Relaxed structures: Pm-3m YMg(100) on Fm-3m BaO(100)

5 cells of YMg(100) on 5 of BaO(100), with [01-2] along [01-3]; the film is strained by +2.6% and +2.6% in the plane and −2.8% along its normal. The learned potential PET-MAD placed the film on the substrate, for up to three pairs of terminations. DFT then relaxed up to 6 Å on each side of the interface, with the rest of the substrate held and the rest of the film rigid, and the same atoms of each slab alone.

The interface (35 Ba, 20 Mg, 35 O and 20 Y atoms), relaxed in r2SCAN+rVV10:
110
Lattice="3.9007 7.8013 0 -7.8013 3.9007 0 0 0 46.08" pbc="T T F"
Ba -3.901 3.9 6.808
Ba 0 3.9 6.808
Ba -3.901 7.8 6.808
Ba -0.001 7.8 6.808
Ba 3.9 7.8 6.808
O -1.955 1.942 6.946
O -5.856 5.843 6.946
O -1.955 5.843 6.946
O 1.946 5.843 6.946
O -1.955 9.743 6.946
O -0.007 0.004 9.48
Ba -1.947 1.954 9.538
O -3.908 3.905 9.48
O -0.007 3.905 9.48
Ba -5.848 5.855 9.538
Ba -1.947 5.855 9.538
Ba 1.953 5.855 9.538
O -3.908 7.806 9.48
O -0.007 7.806 9.48
Ba -1.947 9.755 9.538
Ba 0 0 12.318
O -1.95 1.95 12.318
Ba -3.901 3.901 12.318
Ba 0 3.901 12.318
O -5.851 5.851 12.318
O -1.95 5.851 12.318
O 1.95 5.851 12.318
Ba -3.901 7.801 12.318
Ba 0 7.801 12.318
O -1.95 9.752 12.318
O 0 0 15.076
Ba -1.95 1.95 15.076
O -3.901 3.901 15.076
O 0 3.901 15.076
Ba -5.851 5.851 15.076
Ba -1.95 5.851 15.076
Ba 1.95 5.851 15.076
O -3.901 7.801 15.076
O 0 7.801 15.076
Ba -1.95 9.752 15.076
Ba 0 0 17.834
O -1.95 1.95 17.834
Ba -3.901 3.901 17.834
Ba 0 3.901 17.834
O -5.851 5.851 17.834
O -1.95 5.851 17.834
O 1.95 5.851 17.834
Ba -3.901 7.801 17.834
Ba 0 7.801 17.834
O -1.95 9.752 17.834
Ba -1.949 9.751 20.486
O -0.059 0.044 20.639
Ba -1.937 1.965 20.561
O -3.856 3.962 20.638
Ba -1.934 5.839 20.562
Ba 1.94 5.837 20.562
Ba -5.864 5.863 20.561
O -3.943 7.741 20.64
O 0.063 7.759 20.639
O 0.001 3.902 20.79
O -1.947 9.751 22.952
Ba -3.898 3.825 23.276
Ba -7.722 3.902 23.277
Ba -0.073 7.802 23.277
Ba -3.898 7.878 23.278
Ba 0.004 3.9 23.67
O -2.144 1.882 23.8
O -5.777 5.653 23.8
O 2.151 5.922 23.798
O -2.016 6.047 23.798
Y -2.459 1.83 25.933
Y -5.725 5.337 25.934
Y 2.466 5.974 25.932
Y -2.067 6.363 25.931
Y 0.006 3.901 26.99
Mg -1.945 9.752 27.692
Mg -0.384 0.908 28.074
Mg -2.988 4.29 28.075
Mg 0.392 6.897 28.074
Mg -4.8 7.415 28.072
Y -3.085 1.626 29.925
Y -5.521 4.713 29.924
Y -2.271 6.992 29.925
Y -4.707 10.078 29.924
Y 0.005 3.902 30.003
Mg -0.385 1.172 31.76
Mg -2.726 4.292 31.76
Mg 0.395 6.633 31.76
Mg -5.066 7.413 31.76
Mg -1.946 9.753 31.76
Y -3.116 1.562 33.608
Y 0.005 3.902 33.608
Y -5.456 4.682 33.608
Y -2.336 7.023 33.608
Y -4.676 10.143 33.608
Mg -0.383 1.171 35.42
Mg -2.724 4.292 35.42
Mg 0.397 6.632 35.42
Mg -5.064 7.413 35.42
Mg -1.943 9.753 35.42
Y -3.114 1.559 37.278
Y 0.006 3.9 37.278
Y -5.455 4.68 37.278
Y -2.334 7.02 37.278
Y -4.675 10.141 37.278
Mg -0.381 1.168 39.142
Mg -2.721 4.288 39.142
Mg 0.4 6.629 39.142
Mg -5.061 7.409 39.142
Mg -1.941 9.749 39.142

The strained slab of Pm-3m YMg(100) alone (20 Mg and 20 Y atoms), relaxed in r2SCAN+rVV10:
40
Lattice="3.9007 7.8013 0 -7.8013 3.9007 0 0 0 25.92" pbc="T T F"
Y -3.114 1.569 6.587
Y 0.006 3.909 6.587
Y -5.455 4.689 6.586
Y -2.334 7.029 6.586
Y -4.675 10.149 6.586
Mg -0.384 1.178 8.33
Mg -2.725 4.299 8.33
Mg 0.396 6.639 8.329
Mg -5.064 7.419 8.329
Mg -1.944 9.76 8.329
Y -3.115 1.568 10.149
Y 0.006 3.908 10.149
Y -5.455 4.688 10.149
Y -2.334 7.029 10.149
Y -4.675 10.149 10.149
Mg -0.385 1.178 11.985
Mg -2.725 4.298 11.985
Mg 0.396 6.639 11.985
Mg -5.065 7.419 11.985
Mg -1.945 9.759 11.985
Y -3.115 1.568 13.832
Y 0.005 3.908 13.832
Y -5.455 4.688 13.832
Y -2.335 7.029 13.832
Y -4.675 10.149 13.832
Mg -0.383 1.178 15.644
Mg -2.723 4.298 15.644
Mg 0.398 6.639 15.644
Mg -5.063 7.419 15.644
Mg -1.943 9.759 15.644
Y -3.114 1.566 17.502
Y 0.007 3.906 17.502
Y -5.454 4.686 17.502
Y -2.334 7.027 17.502
Y -4.674 10.147 17.502
Mg -0.38 1.174 19.366
Mg -2.72 4.295 19.366
Mg 0.4 6.635 19.366
Mg -5.061 7.415 19.366
Mg -1.94 9.756 19.366

The interface (35 Ba, 20 Mg, 35 O and 20 Y atoms), relaxed in r2SCAN+rVV10:
110
Lattice="3.9007 7.8013 0 -7.8013 3.9007 0 0 0 46.08" pbc="T T F"
Ba -3.901 3.9 7.063
Ba 0 3.9 7.063
Ba -3.901 7.8 7.063
Ba -0.001 7.8 7.063
Ba 3.9 7.8 7.063
O -1.955 1.942 7.201
O -5.856 5.843 7.201
O -1.955 5.843 7.201
O 1.946 5.843 7.201
O -1.955 9.743 7.201
O -0.007 0.004 9.735
O -3.908 3.905 9.735
O -0.007 3.905 9.735
O -3.908 7.806 9.735
O -0.007 7.806 9.735
Ba -1.947 1.954 9.793
Ba -5.848 5.855 9.793
Ba -1.947 5.855 9.793
Ba 1.953 5.855 9.793
Ba -1.947 9.755 9.793
Ba 0 0 12.573
O -1.95 1.95 12.573
Ba -3.901 3.901 12.573
Ba 0 3.901 12.573
O -5.851 5.851 12.573
O -1.95 5.851 12.573
O 1.95 5.851 12.573
Ba -3.901 7.801 12.573
Ba 0 7.801 12.573
O -1.95 9.752 12.573
O 0 0 15.331
Ba -1.95 1.95 15.331
O -3.901 3.901 15.331
O 0 3.901 15.331
Ba -5.851 5.851 15.331
Ba -1.95 5.851 15.331
Ba 1.95 5.851 15.331
O -3.901 7.801 15.331
O 0 7.801 15.331
Ba -1.95 9.752 15.331
Ba 0 0 18.09
O -1.95 1.95 18.09
Ba -3.901 3.901 18.09
Ba 0 3.901 18.09
O -5.851 5.851 18.09
O -1.95 5.851 18.09
O 1.95 5.851 18.09
Ba -3.901 7.801 18.09
Ba 0 7.801 18.09
O -1.95 9.752 18.09
Ba -1.948 9.751 20.775
O -0.029 0.033 20.867
Ba -1.952 1.944 20.868
O -3.868 3.932 20.868
O 0.001 3.902 20.902
Ba -5.843 5.848 20.867
Ba -1.956 5.854 20.867
Ba 1.955 5.859 20.866
O -3.932 7.772 20.867
O 0.031 7.77 20.868
O -1.948 9.753 23.288
Ba -3.961 3.839 23.601
Ba 0.002 3.904 23.587
Ba -3.838 7.864 23.599
Ba -0.06 7.863 23.601
Ba -3.836 11.641 23.599
O -2.028 1.944 23.673
O -5.842 5.773 23.673
O -1.957 5.934 23.674
O 2.033 5.861 23.674
Mg -2.056 1.923 25.699
Mg -5.821 5.744 25.7
Mg 2.064 5.882 25.702
Mg -1.98 5.963 25.701
Mg 0.002 3.904 26.88
Y -1.951 9.755 27.918
Y -0.338 0.978 28.124
Y -2.924 4.24 28.124
Y 0.339 6.83 28.123
Y -4.874 7.465 28.124
Mg 0.001 3.904 29.887
Mg -3.125 1.594 29.98
Mg -5.491 4.679 29.98
Mg -2.308 7.029 29.98
Mg -4.676 10.113 29.979
Y -0.389 1.173 31.751
Y -2.73 4.293 31.751
Y 0.391 6.634 31.751
Y -5.07 7.414 31.751
Y -1.95 9.754 31.751
Mg -3.12 1.563 33.599
Mg 0.001 3.903 33.599
Mg -5.46 4.683 33.599
Mg 3.121 6.244 33.599
Mg -2.34 7.024 33.599
Y -0.39 1.173 35.438
Y -2.731 4.294 35.438
Y 0.39 6.634 35.438
Y -5.071 7.414 35.438
Y -1.95 9.755 35.438
Mg -3.116 1.565 37.277
Mg 0.004 3.905 37.277
Mg -5.457 4.685 37.277
Mg -2.336 7.026 37.277
Mg -4.677 10.146 37.277
Y -0.387 1.171 39.031
Y -2.727 4.292 39.031
Y 0.393 6.632 39.031
Y -5.068 7.412 39.031
Y -1.947 9.753 39.031

The strained slab of Pm-3m YMg(100) alone (20 Mg and 20 Y atoms), relaxed in r2SCAN+rVV10:
40
Lattice="3.9007 7.8013 0 -7.8013 3.9007 0 0 0 25.92" pbc="T T F"
Mg -3.125 1.563 6.504
Mg -0.004 3.904 6.504
Mg -5.465 4.684 6.504
Mg 3.116 6.244 6.504
Mg -2.344 7.024 6.504
Y -0.394 1.173 8.434
Y -2.735 4.294 8.434
Y 0.386 6.634 8.434
Y -5.075 7.415 8.434
Y -1.954 9.755 8.434
Mg -3.125 1.563 10.276
Mg -0.005 3.904 10.276
Mg -5.466 4.684 10.276
Mg 3.116 6.244 10.276
Mg -2.345 7.024 10.276
Y -0.395 1.174 12.087
Y -2.736 4.294 12.087
Y 0.385 6.635 12.087
Y -5.076 7.415 12.087
Y -1.955 9.755 12.087
Mg -3.125 1.564 13.934
Mg -0.005 3.904 13.934
Mg -5.466 4.684 13.934
Mg 3.115 6.245 13.934
Mg -2.345 7.025 13.934
Y -0.396 1.174 15.774
Y -2.736 4.294 15.774
Y 0.384 6.635 15.774
Y -5.077 7.415 15.774
Y -1.956 9.755 15.774
Mg -3.122 1.566 17.612
Mg -0.002 3.906 17.612
Mg -5.463 4.686 17.612
Mg 3.119 6.246 17.612
Mg -2.342 7.027 17.612
Y -0.393 1.172 19.367
Y -2.733 4.293 19.367
Y 0.388 6.633 19.367
Y -5.073 7.413 19.367
Y -1.953 9.754 19.367
